Relaxed structures: R-3m Bi4Se3(0001) on Fm-3m Cu(100)

6 cells of Bi4Se3(0001) on 15 of Cu(100), with [10-10] along [011]; the film is strained by +2.3% and −1.6% in the plane and −0.3% along its normal. The learned potential PET-MAD placed the film on the substrate, for up to three pairs of terminations. DFT then relaxed up to 6 Å on each side of the interface, with the rest of the substrate held and the rest of the film rigid, and the same atoms of each slab alone.

The interface (24 Bi, 105 Cu and 18 Se atoms), relaxed in r2SCAN+rVV10:
147
Lattice="7.5718 0 0 0 12.6197 0 0 0 38.4" pbc="T T F"
Cu 0 2.523 7.289
Cu 2.524 2.523 7.289
Cu 5.048 2.523 7.289
Cu 0 5.047 7.289
Cu 2.524 5.047 7.289
Cu 5.048 5.047 7.289
Cu 0 7.571 7.289
Cu 2.524 7.571 7.289
Cu 5.048 7.571 7.289
Cu 0 10.095 7.289
Cu 2.524 10.095 7.289
Cu 5.048 10.095 7.289
Cu 0 12.618 7.289
Cu 2.524 12.618 7.289
Cu 5.048 12.618 7.289
Cu 1.261 1.261 9.007
Cu 3.785 1.261 9.007
Cu 6.309 1.261 9.007
Cu 1.261 3.784 9.007
Cu 3.785 3.784 9.007
Cu 6.309 3.784 9.007
Cu 1.261 6.308 9.007
Cu 3.785 6.308 9.007
Cu 6.309 6.308 9.007
Cu 1.261 8.832 9.007
Cu 3.785 8.832 9.007
Cu 6.309 8.832 9.007
Cu 1.261 11.356 9.007
Cu 3.785 11.356 9.007
Cu 6.309 11.356 9.007
Cu 0.001 0.001 10.785
Cu 2.525 0.001 10.785
Cu 5.048 0.001 10.785
Cu 0.001 2.525 10.785
Cu 2.525 2.525 10.785
Cu 5.048 2.525 10.785
Cu 0.001 5.049 10.785
Cu 2.525 5.049 10.785
Cu 5.048 5.049 10.785
Cu 0.001 7.573 10.785
Cu 2.525 7.573 10.785
Cu 5.048 7.573 10.785
Cu 0.001 10.097 10.785
Cu 2.525 10.097 10.785
Cu 5.048 10.097 10.785
Cu 1.262 1.262 12.539
Cu 3.786 1.262 12.539
Cu 6.31 1.262 12.539
Cu 1.262 3.786 12.539
Cu 3.786 3.786 12.539
Cu 6.31 3.786 12.539
Cu 1.262 6.31 12.539
Cu 3.786 6.31 12.539
Cu 6.31 6.31 12.539
Cu 1.262 8.834 12.539
Cu 3.786 8.834 12.539
Cu 6.31 8.834 12.539
Cu 1.262 11.358 12.539
Cu 3.786 11.358 12.539
Cu 6.31 11.358 12.539
Cu 2.527 2.524 14.308
Cu 5.048 2.52 14.322
Cu 7.57 2.521 14.31
Cu 2.527 5.048 14.308
Cu 5.048 5.052 14.321
Cu 7.57 5.05 14.31
Cu 0.002 7.574 14.317
Cu 2.525 7.577 14.315
Cu 5.048 7.574 14.315
Cu 2.532 10.096 14.31
Cu 5.05 10.096 14.331
Cu 7.566 10.096 14.311
Cu 0.001 12.617 14.317
Cu 2.525 12.615 14.316
Cu 5.047 12.618 14.315
Cu 1.266 1.265 16.097
Cu 3.778 1.257 16.095
Cu 6.318 1.253 16.099
Cu 1.262 3.785 16.08
Cu 3.779 3.787 16.092
Cu 6.318 3.786 16.093
Cu 1.266 6.307 16.096
Cu 3.778 6.317 16.094
Cu 6.317 6.319 16.099
Cu 1.264 8.846 16.093
Cu 3.786 8.833 16.109
Cu 6.315 8.827 16.112
Cu 1.263 11.345 16.094
Cu 3.785 11.361 16.109
Cu 6.315 11.364 16.112
Cu 5.047 2.539 17.814
Cu 7.565 2.513 17.847
Cu 5.045 5.034 17.815
Cu 7.564 5.057 17.846
Cu 2.536 7.577 17.842
Cu 5.051 10.097 17.832
Cu 2.535 12.617 17.842
Cu 0 0 17.855
Cu 5.044 0.005 17.881
Cu 2.535 2.522 17.858
Cu 2.534 5.053 17.856
Cu 0.001 7.568 17.853
Cu 5.045 7.57 17.88
Cu 2.531 10.097 17.881
Cu 7.57 10.094 17.865
Bi 1.257 3.797 20.096
Bi 5.048 1.649 20.317
Bi 5.047 5.95 20.313
Bi 1.289 8.038 20.262
Bi 1.292 12.187 20.269
Bi 5.098 10.11 20.438
Bi 2.528 1.75 21.987
Bi 6.388 3.801 21.98
Bi 2.525 5.854 21.981
Bi 6.405 7.97 22.099
Bi 2.561 10.109 22.072
Bi 6.406 12.249 22.101
Se 0.101 1.709 24.523
Se 3.905 3.803 24.504
Se 0.102 5.896 24.524
Se 3.879 7.998 24.494
Se 0.083 10.112 24.51
Se 3.878 12.225 24.494
Bi 5.177 1.699 26.03
Bi 1.391 3.802 26.03
Bi 5.177 5.905 26.03
Bi 1.391 8.009 26.03
Bi 5.177 10.112 26.03
Bi 1.391 12.215 26.03
Se 2.697 1.699 27.843
Se 6.483 3.802 27.843
Se 2.697 5.905 27.843
Se 6.483 8.009 27.843
Se 2.697 10.112 27.843
Se 6.483 12.215 27.843
Bi 0.215 1.7 29.732
Bi 4.001 3.803 29.732
Bi 0.215 5.907 29.732
Bi 4.001 8.01 29.732
Bi 0.215 10.113 29.732
Bi 4.001 12.216 29.732
Se 5.281 1.697 31.185
Se 1.495 3.801 31.185
Se 5.281 5.904 31.185
Se 1.495 8.007 31.185
Se 5.281 10.11 31.185
Se 1.495 12.214 31.185

The strained slab of R-3m Bi4Se3(0001) alone (24 Bi and 18 Se atoms), relaxed in r2SCAN+rVV10:
42
Lattice="7.5718 0 0 0 12.6197 0 0 0 24" pbc="T T F"
Bi 5.089 1.704 6.55
Bi 1.303 3.808 6.55
Bi 5.089 5.91 6.55
Bi 1.304 8.014 6.55
Bi 5.089 10.117 6.55
Bi 1.304 12.22 6.55
Bi 2.59 1.704 8.256
Bi 6.376 3.807 8.256
Bi 2.59 5.911 8.256
Bi 6.376 8.014 8.255
Bi 2.59 10.117 8.256
Bi 6.376 12.22 8.255
Se 0.136 1.705 10.822
Se 3.922 3.808 10.822
Se 0.136 5.912 10.822
Se 3.922 8.015 10.822
Se 0.136 10.118 10.822
Se 3.922 12.222 10.822
Bi 5.206 1.706 12.329
Bi 1.42 3.809 12.329
Bi 5.206 5.912 12.329
Bi 1.42 8.015 12.329
Bi 5.206 10.119 12.329
Bi 1.42 12.222 12.329
Se 2.727 1.706 14.142
Se 6.512 3.809 14.142
Se 2.727 5.912 14.142
Se 6.512 8.015 14.142
Se 2.727 10.119 14.142
Se 6.512 12.222 14.142
Bi 0.244 1.706 16.031
Bi 4.03 3.81 16.031
Bi 0.244 5.913 16.031
Bi 4.03 8.016 16.031
Bi 0.244 10.12 16.031
Bi 4.03 12.223 16.031
Se 5.311 1.704 17.484
Se 1.525 3.807 17.484
Se 5.311 5.91 17.484
Se 1.525 8.014 17.484
Se 5.311 10.117 17.484
Se 1.525 12.22 17.484

The interface (24 Bi, 105 Cu and 18 Se atoms), relaxed in r2SCAN+rVV10:
147
Lattice="7.5718 0 0 0 12.6197 0 0 0 38.4" pbc="T T F"
Cu 0 2.523 7.388
Cu 2.524 2.523 7.388
Cu 5.048 2.523 7.388
Cu 0 5.047 7.388
Cu 2.524 5.047 7.388
Cu 5.048 5.047 7.388
Cu 0 7.571 7.388
Cu 2.524 7.571 7.388
Cu 5.048 7.571 7.388
Cu 0 10.095 7.388
Cu 2.524 10.095 7.388
Cu 5.048 10.095 7.388
Cu 0 12.618 7.388
Cu 2.524 12.618 7.388
Cu 5.048 12.618 7.388
Cu 1.261 1.261 9.106
Cu 3.785 1.261 9.106
Cu 6.309 1.261 9.106
Cu 1.261 3.784 9.106
Cu 3.785 3.784 9.106
Cu 6.309 3.784 9.106
Cu 1.261 6.308 9.106
Cu 3.785 6.308 9.106
Cu 6.309 6.308 9.106
Cu 1.261 8.832 9.106
Cu 3.785 8.832 9.106
Cu 6.309 8.832 9.106
Cu 1.261 11.356 9.106
Cu 3.785 11.356 9.106
Cu 6.309 11.356 9.106
Cu 0.001 0.001 10.884
Cu 2.525 0.001 10.884
Cu 5.048 0.001 10.884
Cu 0.001 2.525 10.884
Cu 2.525 2.525 10.884
Cu 5.048 2.525 10.884
Cu 0.001 5.049 10.884
Cu 2.525 5.049 10.884
Cu 5.048 5.049 10.884
Cu 0.001 7.573 10.884
Cu 2.525 7.573 10.884
Cu 5.048 7.573 10.884
Cu 0.001 10.097 10.884
Cu 2.525 10.097 10.884
Cu 5.048 10.097 10.884
Cu 1.262 1.262 12.638
Cu 3.786 1.262 12.638
Cu 6.31 1.262 12.638
Cu 1.262 3.786 12.638
Cu 3.786 3.786 12.638
Cu 6.31 3.786 12.638
Cu 1.262 6.31 12.638
Cu 3.786 6.31 12.638
Cu 6.31 6.31 12.638
Cu 1.262 8.834 12.638
Cu 3.786 8.834 12.638
Cu 6.31 8.834 12.638
Cu 1.262 11.358 12.638
Cu 3.786 11.358 12.638
Cu 6.31 11.358 12.638
Cu 5.045 0.003 14.408
Cu 2.525 2.527 14.406
Cu 5.044 2.521 14.408
Cu 7.567 2.526 14.407
Cu 2.533 5.051 14.41
Cu 5.049 5.057 14.419
Cu 7.564 5.052 14.409
Cu 0.004 7.573 14.414
Cu 2.525 7.573 14.414
Cu 5.053 7.572 14.42
Cu 2.533 10.094 14.41
Cu 5.049 10.087 14.419
Cu 7.564 10.092 14.409
Cu 2.525 12.617 14.407
Cu 7.567 12.618 14.408
Cu 1.261 1.264 16.18
Cu 3.773 1.262 16.192
Cu 6.307 1.262 16.192
Cu 1.258 3.792 16.163
Cu 3.788 3.784 16.195
Cu 6.3 3.786 16.194
Cu 1.265 6.306 16.197
Cu 3.783 6.315 16.209
Cu 6.329 6.317 16.219
Cu 1.265 8.842 16.197
Cu 3.784 8.829 16.21
Cu 6.328 8.828 16.22
Cu 1.258 11.354 16.163
Cu 3.789 11.36 16.197
Cu 6.3 11.358 16.196
Cu 2.532 0.016 17.939
Cu 7.552 0.019 17.924
Cu 2.531 2.512 17.94
Cu 7.552 2.509 17.925
Cu 5.041 5.038 17.936
Cu 5.041 10.1 17.938
Cu 5.04 2.541 17.956
Cu 2.521 5.038 17.95
Cu 7.569 5.038 17.959
Cu 0.018 7.574 17.979
Cu 2.554 7.574 17.955
Cu 5.065 7.569 17.971
Cu 2.521 10.111 17.951
Cu 7.57 10.111 17.96
Cu 5.04 12.603 17.96
Se 1.254 3.591 19.803
Se 1.256 11.582 19.809
Se 4.99 1.275 20.076
Se 1.381 7.591 20.106
Se 5.054 5.53 20.24
Se 5.06 9.665 20.252
Bi 2.537 1.278 21.541
Bi 6.376 3.383 21.683
Bi 2.579 5.487 21.703
Bi 6.409 7.593 21.742
Bi 2.582 9.694 21.708
Bi 6.382 11.805 21.689
Se 3.889 3.292 23.372
Se 3.923 7.589 23.435
Se 3.887 11.892 23.373
Se 0.085 1.288 23.461
Se 0.074 5.441 23.458
Se 0.078 9.74 23.46
Bi 5.179 1.282 25.317
Bi 1.393 3.385 25.317
Bi 5.179 5.488 25.317
Bi 1.393 7.591 25.317
Bi 5.179 9.695 25.317
Bi 1.393 11.798 25.317
Se 2.697 1.282 26.809
Se 6.482 3.385 26.809
Se 2.697 5.488 26.809
Se 6.482 7.592 26.809
Se 2.697 9.695 26.809
Se 6.482 11.798 26.809
Bi 0.247 1.288 29.381
Bi 4.033 3.392 29.381
Bi 0.247 5.495 29.381
Bi 4.033 7.598 29.381
Bi 0.247 9.701 29.381
Bi 4.033 11.805 29.381
Bi 5.331 1.288 31.12
Bi 1.545 3.392 31.12
Bi 5.331 5.495 31.12
Bi 1.545 7.598 31.12
Bi 5.331 9.702 31.12
Bi 1.545 11.805 31.12

The strained slab of R-3m Bi4Se3(0001) alone (24 Bi and 18 Se atoms), relaxed in r2SCAN+rVV10:
42
Lattice="7.5718 0 0 0 12.6197 0 0 0 24" pbc="T T F"
Se 5.093 1.282 6.487
Se 1.307 3.386 6.487
Se 5.093 5.489 6.487
Se 1.307 7.592 6.487
Se 5.093 9.696 6.487
Se 1.307 11.799 6.487
Bi 2.574 1.283 7.956
Bi 6.36 3.387 7.956
Bi 2.574 5.49 7.956
Bi 6.36 7.593 7.956
Bi 2.574 9.697 7.956
Bi 6.36 11.8 7.956
Se 0.108 1.282 9.831
Se 3.894 3.385 9.831
Se 0.108 5.488 9.831
Se 3.894 7.592 9.831
Se 0.108 9.695 9.831
Se 3.894 11.798 9.831
Bi 5.165 1.279 11.677
Bi 1.379 3.383 11.677
Bi 5.165 5.486 11.677
Bi 1.379 7.589 11.677
Bi 5.165 9.693 11.677
Bi 1.379 11.796 11.677
Se 2.682 1.28 13.169
Se 6.468 3.383 13.169
Se 2.682 5.486 13.169
Se 6.468 7.59 13.169
Se 2.682 9.693 13.169
Se 6.468 11.796 13.169
Bi 0.233 1.286 15.741
Bi 4.019 3.389 15.741
Bi 0.233 5.493 15.741
Bi 4.019 7.596 15.741
Bi 0.233 9.699 15.741
Bi 4.019 11.803 15.741
Bi 5.317 1.286 17.48
Bi 1.531 3.39 17.48
Bi 5.317 5.493 17.48
Bi 1.531 7.596 17.48
Bi 5.317 9.7 17.48
Bi 1.531 11.803 17.48
